Relaxed structures: PdSi on AlGaSb2(001)

The contact is strained to fit the semiconductor's face, in one or more orientations, and the learned potential PET-MAD chose the terminations. DFT then relaxed each cell, with the semiconductor's middle held.

A periodic cell with two interfaces (Al11Ga8Pd20Sb16Si15), relaxed in r2SCAN:
70
Lattice="4.3582 4.3582 0 -4.3582 4.3582 0 2.2223 1.6392 38.7212" pbc="T T T"
Sb -2.179 4.358 0
Sb 2.179 4.358 0
Al 2.179 2.179 1.544
Al 2.179 6.537 1.544
Sb 0 2.179 3.088
Sb 0 6.537 3.088
Ga 0 4.358 4.62
Ga 4.358 4.358 4.62
Sb -2.179 4.358 6.152
Sb 2.179 4.358 6.152
Al 2.151 2.179 7.69
Al 2.194 6.536 7.695
Sb -0.012 6.519 9.193
Sb -0.005 2.182 9.27
Ga 4.322 4.305 10.754
Ga -0.054 4.394 10.803
Sb -2.24 4.311 12.303
Sb 2.165 4.419 12.276
Al 1.317 2.183 13.844
Al 3.091 6.536 13.923
Pd 2.531 4.25 14.929
Pd -1.886 4.403 14.97
Al -0.552 6.587 15.351
Si 0.326 4.163 15.856
Pd 1.614 6.361 16.444
Pd 1.541 2.129 16.57
Si 3.761 5.273 16.78
Si 1.668 8.58 17.297
Pd -0.598 3.108 18.003
Pd -0.495 7.49 17.973
Si 0.524 5.309 18.347
Si 1.621 3.051 18.923
Pd 2.71 5.228 19.394
Pd -1.676 5.282 19.361
Si 0.498 8.537 19.936
Si 2.814 7.441 20.37
Pd 0.589 6.322 20.841
Pd 0.576 1.973 20.945
Si 1.716 4.21 21.436
Si -1.571 6.226 21.858
Pd 3.906 4.048 22.448
Pd -0.476 4.099 22.412
Si 1.685 7.324 22.869
Si 3.974 6.26 23.409
Pd -2.595 5.215 23.837
Pd 1.78 5.136 23.929
Si 2.82 2.994 24.449
Si -0.418 5.074 24.894
Pd 0.701 7.358 25.208
Pd 0.614 2.871 25.409
Si 2.747 6.189 26.013
Si 5.069 5.108 26.588
Pd 2.92 3.912 26.758
Pd 2.897 8.41 26.801
Al -0.045 6.274 27.418
Al 0.735 3.823 28.127
Pd 1.973 1.736 28.431
Pd 2.178 5.941 28.446
Sb 3.487 3.79 29.613
Sb 2.945 8.189 29.716
Ga 2.187 1.809 31.029
Ga 2.185 5.845 31.024
Sb 0.043 5.997 32.569
Sb 4.401 5.997 32.569
Al 0.043 3.818 34.113
Al 0.043 8.177 34.113
Sb 2.222 3.818 35.658
Sb 2.222 8.177 35.658
Ga -2.136 5.997 37.189
Ga 2.222 5.997 37.189

A periodic cell with two interfaces (Al32Ga30Pd61Sb54Si49), relaxed in r2SCAN:
226
Lattice="4.3582 8.7165 0 -8.7165 8.7165 0 -3.3285 0.6752 44.0644" pbc="T T T"
Sb -2.179 4.358 0
Sb 2.179 4.358 0
Sb -6.537 8.716 0
Sb -2.179 8.716 0
Sb 2.179 8.716 0
Sb -2.179 13.075 0
Al -2.179 2.179 1.544
Al -6.537 6.537 1.544
Al -2.179 6.537 1.544
Al 2.179 6.537 1.544
Al -6.537 10.896 1.544
Al -2.179 10.896 1.544
Sb 0 2.179 3.088
Sb -4.358 6.537 3.088
Sb 0 6.537 3.088
Sb -4.358 10.896 3.088
Sb 0 10.896 3.088
Sb -4.358 15.254 3.088
Ga -4.358 4.358 4.62
Ga 0 4.358 4.62
Ga -8.716 8.716 4.62
Ga -4.358 8.716 4.62
Ga 0 8.716 4.62
Ga -4.358 13.075 4.62
Sb -2.179 4.358 6.152
Sb -6.537 8.716 6.152
Sb -2.179 8.716 6.152
Sb 2.179 8.716 6.152
Sb -6.537 13.075 6.152
Sb -2.179 13.075 6.152
Al -2.199 2.165 7.697
Al -6.559 6.532 7.705
Al 2.183 6.543 7.702
Al -2.138 6.554 7.695
Al -6.529 10.894 7.689
Al -2.181 10.888 7.712
Sb -0.005 2.197 9.205
Sb -4.332 6.594 9.188
Sb -4.367 10.796 9.245
Sb 0.025 6.533 9.287
Sb -0.001 10.781 9.277
Sb -4.382 15.281 9.269
Ga -4.336 4.364 10.582
Ga -4.528 13.008 10.693
Ga -0.109 4.335 10.786
Ga -8.62 8.784 10.787
Ga -4.393 8.658 10.902
Ga 0.032 8.636 10.956
Sb -2.183 13.142 11.974
Sb -2.288 4.335 12.362
Sb 2.345 8.889 12.37
Sb -6.537 9.051 12.438
Sb -6.689 13.104 12.361
Sb -2.213 8.49 12.46
Al -7.048 6.599 13.395
Al -1.986 10.961 13.416
Al -6.194 15.353 13.738
Al -2.744 2.185 14.032
Al -3.234 6.015 14.301
Al -4.922 12.697 14.411
Pd -7.449 12.215 15.044
Pd -1.584 4.257 15.091
Pd -6.736 8.485 15.128
Pd -5.633 5.362 15.185
Pd 0.372 6.881 15.194
Pd -2.456 8.191 15.164
Pd -9.502 9.639 15.169
Pd -0.489 10.398 15.28
Pd -4.224 14.927 15.251
Pd -3.274 11.218 15.442
Si -3.958 3.766 16.021
Si -4.764 7.459 15.951
Al -5.697 10.604 15.997
Si 1.291 8.929 16.057
Si -6.587 14.24 16.084
Si -0.422 2.798 16.695
Si -1.412 6.307 16.678
Si -3.056 13.287 16.807
Si -8.329 8.094 16.881
Si -2.129 9.803 17.07
Pd -2.311 4.18 17.804
Pd -3.205 7.63 17.825
Pd -6.008 8.725 17.838
Pd -6.908 12.267 17.806
Pd -1.469 0.698 17.866
Pd -5.136 5.147 17.896
Pd 0.977 7.007 17.911
Pd 0.151 10.486 17.943
Pd -4.947 14.622 17.908
Pd -4.08 11.182 18.029
Si -7.858 10.123 18.745
Si -0.043 4.9 18.758
Si -6.971 6.588 18.803
Si -0.856 8.358 18.838
Si -1.753 11.819 18.852
Si -2.568 2.287 19.607
Si -3.47 5.742 19.572
Si -4.383 9.226 19.598
Si -5.261 12.728 19.601
Si -6.098 16.23 19.603
Pd -7.556 12.015 20.537
Pd -1.609 4.397 20.56
Pd -5.804 5.082 20.588
Pd 0.289 6.785 20.581
Pd -2.504 7.893 20.576
Pd -6.682 8.553 20.556
Pd -9.446 9.633 20.568
Pd -0.562 10.291 20.594
Pd -3.363 11.378 20.648
Pd -4.24 14.868 20.582
Si -3.933 3.722 21.527
Si -4.815 7.202 21.52
Si 1.304 8.927 21.534
Si -5.694 10.668 21.541
Si -6.558 14.139 21.521
Si -0.456 2.843 22.307
Si -1.34 6.316 22.316
Si -8.298 8.06 22.327
Si -2.198 9.793 22.315
Si -3.079 13.285 22.331
Pd 0.133 10.517 23.246
Pd -2.317 4.2 23.295
Pd -5.111 5.274 23.287
Pd 0.996 7.029 23.256
Pd -3.205 7.667 23.306
Pd -5.987 8.717 23.314
Pd -10.143 9.428 23.293
Pd -4.071 11.125 23.304
Pd -6.851 12.237 23.257
Pd -4.936 14.636 23.297
Si 0.004 4.875 24.246
Si -0.891 8.356 24.238
Si -1.754 11.855 24.235
Si -6.993 6.613 24.281
Si -7.822 10.102 24.265
Si -6.091 16.218 25.021
Si -2.638 2.279 25.051
Si -3.498 5.722 25.068
Si -4.38 9.224 25.089
Si -5.262 12.708 25.061
Pd 0.294 6.76 25.922
Pd -0.608 10.29 25.86
Pd -7.577 12.022 25.946
Pd -1.623 4.379 26.004
Pd -5.861 5.037 25.981
Pd -2.523 7.841 25.986
Pd -9.445 9.682 26.018
Pd -3.387 11.379 25.973
Pd -4.272 14.836 26.018
Pd -6.7 8.513 26.108
Si 1.356 8.966 26.826
Si -3.94 3.734 27.029
Si -4.867 7.145 27.039
Si -5.651 10.675 26.99
Si -6.64 14.126 27.059
Si -8.477 8.077 27.773
Si -2.102 9.66 27.801
Si -3.159 13.221 27.763
Si -1.199 6.361 27.863
Si -9.152 11.656 27.879
Pd 0.228 10.445 28.437
Pd 0.968 7.241 28.546
Pd -3.157 7.55 28.635
Pd -6.88 12.137 28.632
Pd -2.272 4.301 28.676
Pd -5.091 5.192 28.652
Pd -10.165 9.503 28.711
Pd -3.906 11.078 28.665
Pd -4.967 14.639 28.7
Pd -5.886 9.013 28.88
Ga -6.92 6.878 29.472
Al -1.584 11.471 29.689
Ga -7.899 10.229 29.885
Ga -7.695 14.025 30.095
Pd -3.03 13.359 30.28
Ga 0.901 8.961 30.361
Ga -3.357 9.27 30.427
Ga -3.354 5.861 30.464
Sb -5.37 13.764 31.542
Sb -1.113 5.002 31.669
Sb -5.661 9.323 31.708
Sb -9.828 9.446 31.669
Sb -5.402 5.037 31.974
Sb -1.148 9.366 31.98
Al -5.533 11.611 33.148
Al -5.445 15.9 33.173
Al -9.897 11.589 33.274
Al -1.192 7.094 33.371
Al -5.611 7.252 33.398
Al -1.064 11.554 33.479
Sb -7.677 11.587 34.781
Sb -3.379 11.574 34.8
Sb -7.643 15.912 34.782
Sb -7.764 7.228 34.9
Sb -3.376 7.215 34.879
Sb -3.25 2.843 34.951
Ga -3.33 5.049 36.415
Ga 1.04 9.334 36.389
Ga -7.691 9.436 36.376
Ga -3.331 9.415 36.378
Ga -7.676 13.75 36.355
Ga -3.343 13.732 36.38
Sb -5.508 5.033 37.912
Sb -1.149 5.033 37.912
Sb -9.866 9.392 37.912
Sb -5.508 9.392 37.912
Sb -1.149 9.392 37.912
Sb -5.508 13.75 37.912
Al -5.508 7.213 39.457
Al -1.149 7.213 39.457
Al -9.866 11.571 39.457
Al -5.508 11.571 39.457
Al -1.149 11.571 39.457
Al -5.508 15.929 39.457
Sb -3.329 2.854 41.001
Sb -7.687 7.213 41.001
Sb -3.329 7.213 41.001
Sb -7.687 11.571 41.001
Sb -3.328 11.571 41.001
Sb -7.687 15.929 41.001
Ga -3.329 5.033 42.533
Ga -7.687 9.392 42.533
Ga -3.328 9.392 42.533
Ga 1.03 9.392 42.533
Ga -7.687 13.75 42.533
Ga -3.328 13.75 42.533

A periodic cell with two interfaces (Al19Ga16Pd49Sb32Si39), relaxed in r2SCAN:
155
Lattice="4.3582 4.3582 0 -8.7165 8.7165 0 -3.8141 4.3946 42.427" pbc="T T T"
Sb -2.179 4.358 0
Sb 2.179 4.358 0
Sb -6.537 8.716 0
Sb -2.179 8.716 0
Al -2.179 6.537 1.544
Al 2.179 6.537 1.544
Al -6.537 10.896 1.544
Al -2.179 10.896 1.544
Sb 0 2.179 3.088
Sb -4.358 6.537 3.088
Sb 0 6.537 3.088
Sb -4.358 10.896 3.088
Ga 0 4.358 4.62
Ga -4.358 8.716 4.62
Ga 0 8.717 4.62
Ga -4.358 13.075 4.62
Sb -2.179 4.358 6.152
Sb 2.179 4.358 6.152
Sb -6.537 8.716 6.152
Sb -2.179 8.716 6.152
Al -2.178 6.543 7.701
Al 2.183 6.544 7.687
Al -6.514 10.888 7.688
Al -2.175 10.896 7.709
Sb 0.017 2.099 9.206
Sb 0.009 6.616 9.242
Sb -4.354 6.622 9.261
Sb -4.352 10.819 9.263
Ga 0.073 4.338 10.608
Ga -0.113 8.829 10.804
Ga -4.335 12.985 10.773
Ga -4.371 8.722 10.947
Sb -2.118 4.493 12.14
Sb -6.539 13.09 12.241
Sb -6.592 8.528 12.466
Sb -2.184 8.939 12.532
Al -1.318 6.638 13.577
Al 2.192 6.65 13.673
Al -7.532 10.705 13.804
Pd -2.358 10.93 14.402
Pd -0.319 4.233 14.634
Pd -3.432 5.237 14.619
Pd -5.652 12.058 14.643
Pd -5.902 9.167 15.236
Pd -2.729 7.985 15.309
Pd 0.4 6.854 15.394
Pd -9.29 10.25 15.463
Si -4.792 6.912 15.808
Si -3.641 12.415 15.878
Si 1.65 4.763 15.987
Si -1.67 5.788 16.085
Si -2.535 9.977 16.653
Si -5.699 10.966 16.784
Si -0.361 3.376 16.925
Si -3.674 4.391 16.859
Pd -4.379 8.6 17.592
Pd 2.07 6.426 17.732
Pd -1.2 7.514 17.709
Pd -7.559 9.645 17.664
Pd -5.076 5.912 18.31
Pd -3.876 11.341 18.319
Pd -7.153 12.401 18.334
Pd -1.81 4.822 18.4
Si -3.095 7.147 19.133
Si -6.224 8.191 19.102
Si -5.16 13.677 19.077
Si 0.187 6.078 19.164
Si -2.112 3.044 20.017
Si -1.01 8.501 19.985
Si -4.24 9.579 19.954
Si -7.519 10.663 19.982
Pd -0.13 4.29 20.727
Pd -2.306 10.825 20.742
Pd -5.555 11.922 20.709
Pd -3.424 5.389 20.757
Pd 0.393 7.024 21.518
Pd -2.844 8.104 21.492
Pd -6.102 9.193 21.462
Pd -9.405 10.293 21.475
Si -3.718 12.303 22.213
Si -6.987 13.385 22.222
Si -1.543 5.768 22.252
Si -4.808 6.835 22.251
Si -3.585 4.443 23.128
Si -2.471 9.88 23.114
Si -5.785 10.97 23.065
Si -9.037 12.051 23.083
Pd -4.447 8.622 23.815
Pd -7.768 9.713 23.82
Pd -1.187 7.545 23.904
Pd -6.667 15.152 23.883
Pd -3.922 11.347 24.541
Pd -1.684 4.782 24.564
Pd -4.961 5.892 24.62
Pd -7.165 12.415 24.554
Si -6.321 8.219 25.255
Si 0.196 6.128 25.423
Si -3.039 7.194 25.394
Si -5.247 13.706 25.368
Si -4.28 9.591 26.151
Si -2.052 3.048 26.273
Si -0.903 8.514 26.334
Si -7.679 10.752 26.25
Pd -2.305 10.856 26.93
Pd -5.582 11.872 26.898
Pd -8.817 13.006 26.896
Pd -3.265 5.417 26.975
Pd -6.2 9.208 27.498
Pd -2.917 8.228 27.629
Pd -9.514 10.15 27.746
Pd 0.502 7 27.779
Si -4.8 6.927 28.357
Si -3.727 12.242 28.421
Si -7.172 13.231 28.64
Si -1.572 5.722 28.703
Si -5.794 10.901 29.179
Si -2.385 9.932 29.48
Pd -9.45 12.313 29.502
Pd -1.359 7.764 29.89
Pd -4.569 8.772 29.896
Si -3.228 3.892 29.993
Pd -7.506 9.49 30.017
Pd -4.472 5.942 30.475
Pd -8.15 14.638 30.466
Al -5.504 14.165 30.566
Pd -4.013 11.371 30.701
Pd -6.974 12.129 30.844
Al -1.829 5.676 31.428
Al -6.086 7.508 31.595
Pd -10.591 11.777 31.901
Al -5.848 10.144 31.959
Sb -3.889 6.51 33.121
Sb -8.292 10.992 33.103
Sb -8.403 15.21 33.172
Sb -3.681 10.969 33.368
Ga -3.849 4.355 34.69
Ga -3.777 8.673 34.718
Ga -8.186 8.856 34.741
Ga -8.151 13.092 34.739
Sb -5.993 8.753 36.275
Sb -1.635 8.753 36.275
Sb -10.351 13.111 36.275
Sb -5.993 13.111 36.275
Al -5.993 6.574 37.819
Al -1.635 6.574 37.819
Al -10.351 10.932 37.819
Al -5.993 10.932 37.819
Sb -3.814 6.574 39.363
Sb -8.172 10.932 39.363
Sb -3.814 10.932 39.363
Sb -8.172 15.29 39.363
Ga -3.814 4.395 40.895
Ga -8.172 8.753 40.895
Ga -3.814 8.753 40.895
Ga -8.172 13.111 40.895

A periodic cell with two interfaces (Al24Ga21Pd51Sb40Si40), relaxed in r2SCAN:
176
Lattice="4.3582 4.3582 0 -13.0747 8.7165 0 1.6718 -2.569 39.5639" pbc="T T T"
Sb -6.537 4.358 0
Sb -2.179 4.358 0
Sb 2.179 4.358 0
Sb -10.896 8.716 0
Sb -6.537 8.716 0
Al -2.179 2.179 1.544
Al 2.179 2.179 1.544
Al -6.537 6.537 1.544
Al -2.179 6.537 1.544
Al -6.537 10.896 1.544
Sb 0 2.179 3.088
Sb -8.716 6.537 3.088
Sb -4.358 6.537 3.088
Sb 0 6.537 3.088
Sb -8.716 10.896 3.088
Ga 0 0 4.62
Ga -4.358 4.358 4.62
Ga 0 4.358 4.62
Ga -8.716 8.716 4.62
Ga -4.358 8.716 4.62
Sb -6.537 4.358 6.152
Sb -2.179 4.358 6.152
Sb 2.179 4.358 6.152
Sb -10.896 8.716 6.152
Sb -6.537 8.716 6.152
Al -2.157 2.19 7.689
Al 2.216 2.169 7.681
Al -6.566 6.542 7.729
Al -2.176 6.545 7.702
Al -6.48 10.892 7.707
Sb 0.042 2.131 9.207
Sb -4.364 6.633 9.246
Sb 0.023 6.622 9.231
Sb -8.667 10.815 9.205
Sb -8.713 6.519 9.358
Ga 0.11 4.367 10.637
Ga 0.065 -0.099 10.701
Ga -4.429 4.478 10.789
Ga -8.713 8.732 10.886
Ga -4.368 8.711 10.957
Sb -2.082 4.516 12.148
Sb 2.263 4.475 12.229
Sb -10.926 8.72 12.329
Sb -6.522 4.528 12.491
Sb -6.546 8.436 12.561
Al -1.215 6.651 13.58
Al -1.962 2.367 13.73
Al 1.615 2.171 13.825
Al -7.96 10.437 14.059
Pd -6.729 6.39 14.407
Pd -10.278 7.277 14.537
Pd -0.007 4.432 14.648
Pd -3.3 5.271 14.616
Pd 3.489 3.662 14.664
Pd -6.14 8.905 15.235
Pd -2.757 7.973 15.252
Pd -3.835 2.644 15.387
Pd -0.225 1.818 15.455
Pd -9.788 9.752 15.487
Si -4.786 6.808 15.781
Si -8.249 7.731 15.808
Si 1.188 -0.181 15.922
Si 1.955 5.063 16
Si -1.534 5.89 16.061
Si -6.912 5.486 16.697
Si -10.321 6.33 16.798
Si -3.536 4.46 16.904
Si 3.495 2.824 16.972
Si -0.013 3.615 16.97
Pd -4.475 8.484 17.555
Pd -7.876 9.334 17.594
Pd 1.546 1.504 17.71
Pd -2.042 2.392 17.685
Pd -5.528 3.273 17.672
Pd -5.079 5.893 18.306
Pd -8.436 6.754 18.287
Pd -11.954 7.61 18.302
Pd 1.886 4.143 18.406
Pd -1.64 5.017 18.396
Si -0.417 1.06 19.046
Si -6.393 7.997 19.015
Si -9.867 8.873 18.974
Si 0.399 6.289 19.091
Si -3.065 7.148 19.082
Si 1.627 2.403 20.04
Si -1.902 3.276 20.042
Si -5.373 4.182 20.013
Si -4.427 9.401 19.952
Si -7.882 10.259 19.962
Pd 3.684 3.666 20.646
Pd -10.215 7.145 20.62
Pd 0.116 4.557 20.702
Pd -3.369 5.427 20.708
Pd -6.786 6.293 20.683
Pd 3.285 1.039 21.389
Pd -0.307 1.94 21.447
Pd -6.322 8.898 21.432
Pd -3.807 2.81 21.491
Pd -2.918 8.049 21.474
Si 1.26 -0.207 22.041
Si 2.054 5.042 22.096
Si -8.356 7.621 22.134
Si -1.457 5.905 22.164
Si -4.912 6.798 22.177
Si 3.537 2.792 23.009
Si 0.004 3.666 23.092
Si -3.476 4.535 23.104
Si -6.958 5.41 23.127
Si -10.375 6.281 23.052
Pd 1.525 1.53 23.676
Pd -8.055 9.355 23.744
Pd -2.007 2.391 23.821
Pd -5.523 3.288 23.807
Pd -4.62 8.507 23.873
Pd 1.095 -1.078 24.377
Pd 1.968 4.128 24.408
Pd -1.574 5.006 24.509
Pd -5.004 5.901 24.505
Pd -8.502 6.737 24.532
Si -0.329 1.068 25.184
Si -10.005 8.918 25.193
Si -3.938 1.924 25.256
Si -3.032 7.152 25.341
Si -6.51 8.01 25.309
Si -7.982 10.304 26.068
Si 1.718 2.46 26.153
Si -5.267 4.192 26.158
Si -1.901 3.277 26.274
Si -8.851 5.179 26.506
Pd 3.757 3.615 26.662
Pd 0.138 4.437 26.68
Pd -10.383 7.164 26.713
Pd -3.253 5.352 26.879
Pd -6.689 6.276 26.908
Pd 3.339 1.066 27.561
Pd -0.128 1.819 27.55
Pd -3.841 2.745 27.603
Pd -2.768 8.047 27.597
Pd -6.678 8.951 27.562
Al -2.27 0.724 28.013
Al -8.671 7.46 28.4
Al -4.917 7.359 28.516
Al -5.078 4.726 28.734
Al 3.89 3.059 29.079
Ga -0.281 3.809 29.074
Pd -11.162 6.69 29.432
Sb 1.572 0.585 29.509
Sb -2.715 3.951 30.142
Sb -7.145 3.912 30.319
Sb -6.848 8.262 30.273
Sb 1.86 4.082 30.654
Ga -2.69 6.091 31.83
Ga -7.049 10.546 31.814
Ga 1.66 1.755 31.903
Ga -2.676 1.992 31.937
Ga -7.051 6.061 31.876
Sb -0.507 1.789 33.412
Sb 3.851 1.789 33.412
Sb -9.224 6.147 33.412
Sb -4.865 6.147 33.412
Sb -0.507 6.147 33.412
Al -0.507 -0.39 34.956
Al -4.865 3.968 34.956
Al -0.507 3.968 34.956
Al -9.224 8.327 34.956
Al -4.865 8.327 34.956
Sb 1.672 -0.39 36.5
Sb -7.045 3.968 36.5
Sb -2.686 3.968 36.5
Sb 1.672 3.968 36.5
Sb -7.045 8.327 36.5
Ga -2.686 1.789 38.032
Ga 1.672 1.789 38.032
Ga -7.045 6.147 38.032
Ga -2.686 6.147 38.032
Ga -7.045 10.506 38.032
